Relaxed structures: amorphous As40Te42Se18

A learned potential made each cell by melting and quenching, and DFT then relaxed it at 0 K.

A cell of the glass, with its volume free (40 As, 18 Se and 42 Te atoms), relaxed in r2SCAN+rVV10:
100
Lattice="14.7055 0 0 0 14.7055 0 0 0 14.7055" pbc="T T T"
Te 10.182 0.036 0.141
Te 4.127 8.725 0.414
Te 12.1 10.562 0.546
As 0.844 12.127 0.529
Te 13.08 4.084 0.694
Se 5.19 4.563 0.919
As 6.507 12.576 0.864
As 8.909 4.003 1.345
As 14.127 0.844 1.577
Te 8.032 7.3 1.683
As 6.343 9.341 1.678
Se 0.711 10.012 1.733
As 3.005 12.64 1.698
Se 13.785 13.198 1.857
Te 10.033 1.774 2.294
Te 13.551 6.278 2.301
Se 1.344 6.699 2.308
As 3.052 10.165 2.358
Se 6.464 1.578 2.694
As 6.747 4.005 2.698
Te 3.849 1.642 2.772
As 9.064 10.345 3.012
Te 11.646 10.077 3.27
Se 8.7 12.672 3.539
Te 0.684 1.28 3.88
As 2.421 5.199 3.912
Te 4.449 6.837 4.066
As 10.932 13.412 4.121
As 8.101 6.94 4.344
As 10.577 6.667 4.488
Te 13.371 3.274 4.625
Te 1.076 12.117 4.682
Te 10.4 4.13 4.988
Te 5.968 13.826 5.057
Te 8.246 9.385 5.349
Se 4.995 11.497 5.343
Te 3.744 0.807 5.399
Te 9.805 0.565 5.705
As 13.983 6.649 5.736
As 2.025 9.798 5.653
Te 7.345 3.563 5.945
Se 11.475 12.08 6.033
Te 14.228 9.227 6.149
As 1.337 5.396 6.223
As 4.733 3.815 6.304
As 5.065 6.305 6.548
Te 10.623 7.879 6.907
As 1.905 13.116 6.97
Te 12.974 2.241 7.146
As 10.512 13.622 7.636
Te 2.805 7.012 7.662
As 4.702 11.571 7.727
As 14.353 13.826 7.692
Te 12.59 6.043 7.907
As 2.331 10.842 7.908
Te 0.981 2.603 7.968
Se 8.317 12.758 8.118
Te 8.099 1.946 8.32
Te 5.938 9.341 8.422
Te 4.842 0.729 8.782
As 9.791 3.915 8.768
Te 4.196 3.445 8.873
Te 13.518 11.872 9.233
Te 8.336 5.996 9.335
As 0.444 0.556 9.584
Te 14.631 7.502 9.713
As 8.78 11.163 9.889
Te 2.803 14.281 10.266
As 11.912 13.662 10.442
Se 12.481 2.49 10.528
As 5.165 6.474 10.705
Se 8.963 0.994 10.796
Se 11.252 8.502 10.901
As 5.263 10.059 10.87
As 6.823 4.658 11.001
As 10.14 3.014 11.101
Te 2.206 8.329 11.31
Se 6.901 11.787 11.271
As 12.836 6.719 11.481
Se 10.315 12.208 11.517
Se 6.311 8.188 11.992
Te 13.605 10.309 12.214
Te 4.211 2.863 12.408
Te 3.388 5.533 12.494
Te 1.637 10.786 12.516
Se 13.14 13.969 12.546
As 0.6 2.206 12.575
As 12.879 1.673 12.756
Se 9.937 5.806 12.903
As 9.929 8.227 12.888
As 7.591 5.435 13.276
Te 0.294 4.674 13.41
As 13.808 7.967 13.394
As 8.115 3.11 13.91
Te 7.647 14.306 13.957
Te 4.325 12.814 14.112
As 5.739 2.491 14.558
Te 1.529 0.938 14.688
As 11.676 8.046 14.666
Se 7.487 10.564 14.661

A cell of the glass, with its volume free (40 As, 18 Se and 42 Te atoms), relaxed in r2SCAN+rVV10:
100
Lattice="14.768 0 0 0 14.768 0 0 0 14.768" pbc="T T T"
As 13.409 2.999 0.12
As 12.201 0.891 0.714
Se 11.034 12.292 0.699
Te 14.412 14.188 0.792
Te 5.567 10.748 1.046
As 13.143 11.105 0.955
As 4.275 1.913 1.053
Te 10.003 3.753 1.094
Se 5.776 7.02 1.181
Te 12.039 8.701 1.275
Te 2.03 11.398 1.258
Se 6.317 3.131 1.465
Te 9.097 6.295 1.816
As 3.666 8.079 1.83
As 0.07 3.401 2.125
Te 2.604 5.686 2.093
As 0.279 6.97 2.11
Te 5.037 14.292 2.063
Te 8.253 12.657 2.591
As 13.491 5.25 3.049
As 10.831 12.948 3.041
Te 2.599 13.695 3.636
As 7.162 0.117 3.702
As 10.329 3.601 3.734
As 8.19 8.837 3.721
Te 0.228 9.875 3.775
Te 14.418 1.643 4.057
Se 11.058 10.698 4.118
As 10.057 7.224 4.245
As 8.005 4.395 4.304
Te 10.275 1.217 4.642
Se 6.209 7.999 4.785
Te 2.263 2.184 5.035
Te 2.532 8.996 4.993
Te 0.124 12.432 5.021
As 8.915 10.675 5.244
Te 4.301 11.997 5.226
As 14.029 4.748 5.421
Te 7.575 2.377 5.924
Te 1.82 4.836 5.937
Te 5.871 14.211 5.918
As 8.878 5.942 6.042
Se 13.638 7.042 6.136
Te 5.126 3.827 6.421
As 11.04 4.758 6.626
Te 12.241 10.649 7.062
As 6.519 8.16 7.181
Te 9.897 9.152 7.232
As 1.344 9.331 7.317
As 1.424 11.829 7.329
Te 11.703 14.133 7.616
As 12.496 1.911 7.738
Se 4.418 7.087 7.652
Te 5.494 10.596 7.78
Te 8.991 14.168 7.793
As 12.079 6.633 7.939
Te 2.545 0.437 8.003
Se 10.465 3.112 8.311
As 3.439 9.132 8.694
As 1.062 2.478 8.854
As 5.341 2.952 8.905
As 14.536 12.536 9.067
Se 7.296 4.334 9.256
As 13.747 5.378 9.326
Se 12.907 10.834 9.604
Te 13.743 1.456 10.022
Se 3.793 4.503 9.951
Te 14.416 7.793 10.15
Te 1.844 11.538 10.442
Te 3.197 13.996 10.473
As 9.05 14.342 10.452
Te 9.988 5.963 10.554
Se 7.703 12.357 10.744
As 2.467 2.729 10.888
Se 7.185 0.999 11.027
As 8.433 3.158 11.04
Te 2.085 7.299 11.286
Se 6.853 7.372 11.26
Te 12.339 4.731 11.494
Te 4.927 10.65 11.745
Te 10.224 9.437 11.813
As 0.691 3.989 12.119
Te 11.963 13.35 12.413
As 8.893 7.295 12.566
As 5.169 8.271 12.802
Se 7.265 4.145 12.934
Te 8.684 11.441 12.905
As 14.485 13.367 13.012
Se 11.471 0.985 13.164
Te 13.919 10.766 13.221
As 1.912 5.736 13.431
Se 4.947 1.416 13.583
Se 0.575 2.123 13.665
Te 12.585 7.333 13.702
As 5.426 12.331 13.742
As 7.239 2.117 14.212
Te 2.958 13.255 14.151
Te 2.257 9.021 14.538
As 6.796 8.764 14.634
As 14.534 5.863 14.719

A cell of the glass, with its volume free (40 As, 18 Se and 42 Te atoms), relaxed in r2SCAN+rVV10:
100
Lattice="14.7866 0 0 0 14.7866 0 0 0 14.7866" pbc="T T T"
As 0.658 9.382 0.217
As 12.944 9.542 0.162
Te 1.077 11.974 0.453
As 9.757 0.874 0.587
Te 14.376 4.648 0.672
Se 2.992 5.516 0.697
As 1.814 1.907 0.878
Se 4.16 1.402 1.138
As 11.163 13.62 1.135
As 5.339 5.102 1.167
Te 3.692 11.59 1.273
Se 10.852 2.351 2.114
Te 9.025 12.51 2.132
As 1.704 4.073 2.157
Te 13.254 6.714 2.155
Se 9.229 5.601 2.279
Te 5.679 7.395 2.434
Te 7.385 0.016 2.487
Te 0.651 8.437 2.735
As 8.785 3.299 2.938
Te 5.017 3.155 2.982
Se 13.388 11.776 3.073
Te 14.246 0.734 3.27
As 12.181 13.863 3.43
Te 3.281 10.17 3.601
Te 8.512 9.115 3.849
As 3.454 14.136 3.766
As 7.717 6.641 3.885
Te 5.864 13.167 4.218
Se 12.292 8.565 4.579
Te 12.15 3.888 4.723
Se 3.286 5.963 4.872
As 12.472 10.91 5.103
As 9.55 3.349 5.333
Te 2.417 12.242 5.359
Te 9.448 0.71 5.477
Te 3.43 1.328 5.593
Te 6.37 4.107 5.687
As 6.074 1.501 5.812
Te 13.978 1.702 5.849
As 10.247 8.768 5.849
As 1.313 6.887 5.898
Se 9.936 6.42 6.371
As 14.506 10.635 6.526
Te 8.613 11.882 6.596
As 12.202 5.631 6.722
As 4.747 8.149 6.684
Se 2.457 8.916 6.773
As 3.711 4.651 6.913
Te 0.952 14.438 7.203
As 13.67 12.832 7.305
As 7.706 9.593 7.578
Te 11.097 0.537 7.73
Se 1.33 5.318 7.68
Se 13.096 9.23 8.004
Se 5.417 9.98 8.186
As 6.476 1.332 8.271
Te 5.219 13.85 8.26
As 11.146 4.228 8.47
As 4.453 6.492 8.497
As 10.324 11.911 8.595
Te 7.033 6.178 8.817
Se 4.863 2.835 9.292
Te 13.235 2.946 9.439
As 14.018 12.235 9.64
Te 9.511 14.208 9.727
Te 9.07 9.964 9.827
Se 1.205 7.82 9.9
Te 11.506 6.31 10.059
Te 2.227 0.592 10.16
As 12.913 10.089 10.25
Te 1.679 11.613 10.332
As 6.563 4.146 10.443
Te 6.476 13.01 10.6
Se 13.131 14.124 10.747
As 13.256 4.757 11.354
As 0.344 9.507 11.353
As 9.252 2.105 11.576
Te 0.818 6.029 11.663
Te 4.623 5.115 11.915
As 0.53 14.504 11.945
As 6.449 9.139 12.071
Se 4.201 10.066 12.258
As 4.682 12.393 12.495
Te 7.064 1.053 12.61
Te 3.341 0.806 12.701
Te 14.372 2.031 12.841
As 8.638 4.227 12.799
Te 10.29 11.959 12.764
Te 12.57 7.775 12.991
As 11.016 1.555 13.278
Te 9.769 7.808 13.288
Te 13.065 11.643 13.299
As 1.99 2.957 13.431
Te 5.987 6.904 13.472
Te 11.048 4.119 13.808
Se 6.764 12.412 13.803
Se 7.382 2.934 14.433
As 7.01 10.08 14.371
As 9.525 10.129 14.542

A cell of the glass, with its volume free (40 As, 18 Se and 42 Te atoms), relaxed in r2SCAN+rVV10:
100
Lattice="14.7691 0 0 0 14.7691 0 0 0 14.7691" pbc="T T T"
As 14.522 12.432 0.04
As 3.932 11.058 0.112
Se 3.697 4.593 0.51
As 13.741 1.552 0.859
Te 11.917 4.43 0.969
Se 8.626 9.387 1.008
Te 0.297 9.238 1.058
As 5.772 3.961 1.533
Se 5.098 9.372 1.488
Se 6.219 12.575 1.636
As 11.82 0.303 1.885
Te 7.722 14.589 2.205
Te 9.635 5.15 2.287
As 0.468 0.392 2.49
As 7.042 10.493 2.515
As 10.362 9.146 2.701
As 9.114 2.573 2.882
Te 6.531 6.109 2.926
Te 13.462 5.626 3.02
Te 1.025 4.139 3.108
Se 13.393 13.707 3.134
Te 4.438 2.36 3.211
As 2.694 10.354 3.161
Te 10.258 11.725 3.24
Te 2.438 7.674 3.25
Se 11.217 1.813 3.722
As 14.662 2.072 4.233
Se 8.995 8.26 4.486
Se 0.772 10.874 4.629
Te 4.625 6.864 4.755
Te 12.859 8.728 4.81
As 4.251 10.677 5.094
Se 3.639 13.021 5.084
As 5.788 14.188 5.094
Te 8.186 2.308 5.309
As 5.648 3.076 5.452
Te 1.834 1.442 5.85
Te 11.094 11.612 5.897
As 9.448 13.745 5.883
Te 11.193 5.102 6.061
As 10.771 7.769 6.056
As 2.214 9.715 6.236
As 0.078 6.092 6.371
Te 7.215 12.462 6.432
Se 12.819 0.959 6.704
Se 5.222 1.116 6.801
Te 2.607 5.867 7.131
As 0.219 14.724 7.334
Te 14.037 8.364 7.572
Te 7.854 6.479 7.656
Te 14.312 4.19 8.101
As 1.371 11.018 8.124
Se 9.615 14.702 8.099
As 9.764 4.828 8.251
Te 2.866 13.183 8.387
Te 4.329 8.45 8.539
Te 5.737 4.786 8.597
Te 12.834 12.421 8.718
As 11.915 0.157 8.756
As 1.692 5.012 9.445
Se 0.436 0.969 9.582
Se 3.393 3.114 9.6
Te 6.432 10.023 9.617
Te 11.524 6.365 9.687
Te 10.238 9.032 9.794
As 2.45 9.688 9.934
Te 0.531 7.933 10.193
Te 7.256 2.125 10.332
Te 9.493 11.901 10.432
As 1.134 13.55 10.376
As 4.762 11.751 10.846
As 5.915 6.182 10.851
Se 6.54 13.393 10.954
As 11.93 12.552 11.225
As 5.322 0.636 11.42
Te 9.603 1.186 11.474
As 3.6 5.971 11.796
Te 12.797 3.237 11.969
As 3.745 3.472 11.975
As 12.77 10.365 12.119
As 0.249 4.669 12.204
Se 7.077 4.638 12.318
Te 11.344 5.538 12.393
As 10.688 9.069 12.378
Te 2.668 13.604 12.581
Se 1.559 2.746 12.755
Te 5.318 10.12 12.822
As 8.979 10.868 12.83
As 1.007 11.533 12.84
Te 13.697 14.636 13.605
Te 5.541 1.009 14.031
Te 6.904 6.591 13.977
As 2.17 9.592 13.957
Te 9.469 2.051 14.097
As 4.246 6.654 14.109
Te 13.604 7.605 14.108
Te 10.465 12.66 14.088
As 7.923 14.718 14.369
Se 0.23 5.479 14.486
As 12.489 10.984 14.53

A cell of the glass, with its volume free (40 As, 18 Se and 42 Te atoms), relaxed in r2SCAN+rVV10:
100
Lattice="14.6638 0 0 0 14.6638 0 0 0 14.6638" pbc="T T T"
Te 5.052 8.66 0.353
As 12.534 11.054 0.609
As 13.95 9.016 0.7
Se 10.656 7.613 0.899
As 4.972 0.348 0.996
As 11.222 3.558 1.077
As 4.012 6.319 1.21
Te 13.814 3.615 1.282
As 8.375 2.299 1.358
Te 14.356 14.221 1.402
Se 10.557 1.228 1.498
Se 1.273 10.03 1.608
Te 9.31 12.693 1.56
Te 3.127 3.361 1.671
Se 7.525 6.41 1.686
As 8.83 8.409 2.339
Te 6.799 11.956 2.485
As 6.689 0.891 2.642
As 1.694 13.13 2.733
Te 11.276 10.618 2.932
Se 13.97 1.594 2.967
Te 5.546 3.274 3.033
As 2.573 7.03 3.148
Te 10.27 4.353 3.415
As 1.801 4.689 3.603
Te 13.105 8.528 3.763
Se 4.013 10.604 3.932
As 0.753 9.78 3.995
Te 2.183 0.585 4.201
As 9.847 7.387 4.379
As 0.101 12.141 4.431
Te 6.435 9.83 4.845
Se 4.448 14.242 4.842
Te 12.342 3.568 5.117
Te 3.729 5.729 5.074
Te 7.68 6.088 5.167
Te 9.36 9.501 5.945
As 4.049 12.024 5.872
Te 9.144 13.525 5.878
Se 7.599 2.534 6.076
As 0.302 6.046 6.168
As 12.456 5.95 6.228
As 5.167 2.84 6.529
Te 0.603 2.628 6.648
Te 1.536 12.095 6.622
Te 12.146 14.336 6.659
Te 5.775 7.921 6.918
As 7.888 0.568 7.403
Te 0.743 8.359 7.395
Te 12.526 11.771 7.442
Te 9.155 5.49 7.464
Te 4.483 0.813 8.031
Se 11.827 8.434 8.126
As 9.422 8.096 8.223
Te 14.36 0.629 8.268
As 0.484 4.727 8.298
As 9.259 12.021 8.284
As 12.65 4.845 8.449
Se 6.803 12.119 8.484
Te 4.965 4.546 8.584
Te 4.081 9.493 8.644
As 9.945 1.151 8.712
As 6.428 10.073 9.692
As 12.454 6.92 9.908
Te 0.357 7.566 9.991
As 9.466 13.771 10.074
As 4.914 2.393 10.158
As 2.959 13.176 10.321
Te 8.454 2.556 10.371
As 9.802 4.804 10.392
Te 0.521 12.291 10.521
Se 9.358 10.368 10.565
As 11.869 13.503 10.637
Te 2.296 2.09 10.668
Te 12.829 2.728 10.668
Te 11.823 10.833 10.978
Te 7.583 6.056 11.169
Se 4.203 7.031 11.404
As 3.426 11.03 11.53
Se 5.798 10.835 11.928
As 5.374 0.116 12.166
As 2.886 14.639 12.31
As 11.163 3.959 12.392
Te 4.716 4.797 12.579
Te 2.015 4.115 12.708
Te 13.805 1.221 12.809
Se 8.567 7.702 12.808
Se 14.599 9.556 13.026
Te 11.522 14.319 13.094
As 3.214 8.38 13.197
As 0.45 11.901 13.188
Te 12.698 5.786 13.384
As 11.119 9.927 13.552
Te 9.064 11.597 13.624
Se 7.92 1.794 13.719
Se 2.843 11.917 13.718
As 5.537 1.936 13.829
Te 5.966 13.012 14.289
As 9.1 6.085 14.506
Se 2.041 6.642 14.455

A cell of the glass, with its volume free (40 As, 18 Se and 42 Te atoms), relaxed in r2SCAN+rVV10:
100
Lattice="14.7207 0 0 0 14.7207 0 0 0 14.7207" pbc="T T T"
As 13.606 3.34 0.034
Te 6.758 6.865 0.222
Te 14.36 12.558 0.166
As 3.422 12.715 0.153
Se 5.805 12.494 0.36
Se 10.552 12.923 0.483
Se 8.392 0.793 0.642
Se 12.056 5.118 0.682
As 0.467 10.206 1.001
As 2.931 10.403 0.974
As 12.236 11.481 1.318
Se 3.007 7.516 1.41
Te 2.938 0.209 1.463
As 7.989 8.825 1.495
As 8.974 4.816 1.565
Se 1.865 4.092 1.737
As 14.613 2.825 2.29
Te 10.362 2.821 2.595
Se 6.962 3.972 2.567
As 1.356 6.276 2.636
Se 5.862 9.39 2.552
As 6.47 11.725 2.576
Te 12.64 8.198 2.683
As 7.415 0.377 2.828
As 11.841 5.636 3.106
As 9.026 7.597 3.425
Te 0.025 13.578 3.449
As 9.116 13.41 3.509
Te 2.912 10.392 3.631
Se 11.241 14.55 3.568
As 12.416 12.438 3.684
As 8.162 2.43 4.019
As 13.823 4.446 4.022
Te 4.468 12.595 4.059
Te 10.094 9.877 4.234
Se 3.002 6.426 4.395
Te 4.526 2.73 4.451
Te 14.07 9.101 4.927
Te 7.078 7.454 5.167
Te 12.233 2.959 5.502
Te 2.066 2.639 5.702
As 14.523 14.602 5.915
Te 7.932 10.586 5.967
Te 8.54 13.348 6.088
As 2.05 5.239 6.211
Te 11.323 6.558 6.155
As 5.807 3.873 6.434
As 12.003 9.124 6.574
Te 2.232 13.906 6.717
As 8.759 6.327 6.935
Se 13.28 12.842 6.99
Se 4.128 5.413 7.386
Te 14.077 2.961 7.644
Te 1.071 10.583 7.571
Se 5.616 2.02 7.934
Te 14.147 5.768 8.049
As 2.51 8.536 8.372
As 4.91 9.287 8.397
As 11.813 14.111 8.428
As 8.759 8.183 8.491
Te 4.889 11.87 8.495
Te 9.818 1.671 8.633
Te 13.698 9.051 8.774
As 11.773 5.104 9.084
As 11.169 11.856 9.324
Te 1.8 14.527 9.362
Te 2.388 2.609 9.581
Te 8.517 3.802 9.85
Te 10.798 7.489 9.92
Te 8.654 12.187 10.045
As 6.073 2.869 10.165
As 13.151 0.009 10.47
Te 5.645 5.489 10.499
Te 2.79 5.609 10.7
As 4.791 8.703 10.844
As 2.284 8.876 10.874
As 4.272 12.387 11.002
Te 11.081 1.478 11.334
Te 14.497 6.492 11.433
Te 12.672 4.234 11.454
Te 1.932 11.356 11.482
Te 12.495 12.387 11.534
Te 6.963 14.666 11.898
As 1.444 2.92 12.024
Se 5.571 10.584 11.992
As 9.211 13.392 12.312
Te 9.946 9.883 12.429
Se 1.022 0.561 12.667
As 8.568 6.538 13.015
Se 3.406 3.077 13.466
Se 6.506 3.466 13.475
Te 3.072 6.598 13.524
As 3.265 0.637 13.616
Se 14.641 9.13 13.623
Te 9.036 3.945 13.693
As 0.464 6.783 13.959
Te 10.699 7.72 14.021
As 8.825 11.566 14.104
As 6.342 1.106 14.182
Te 12.107 1.278 14.305
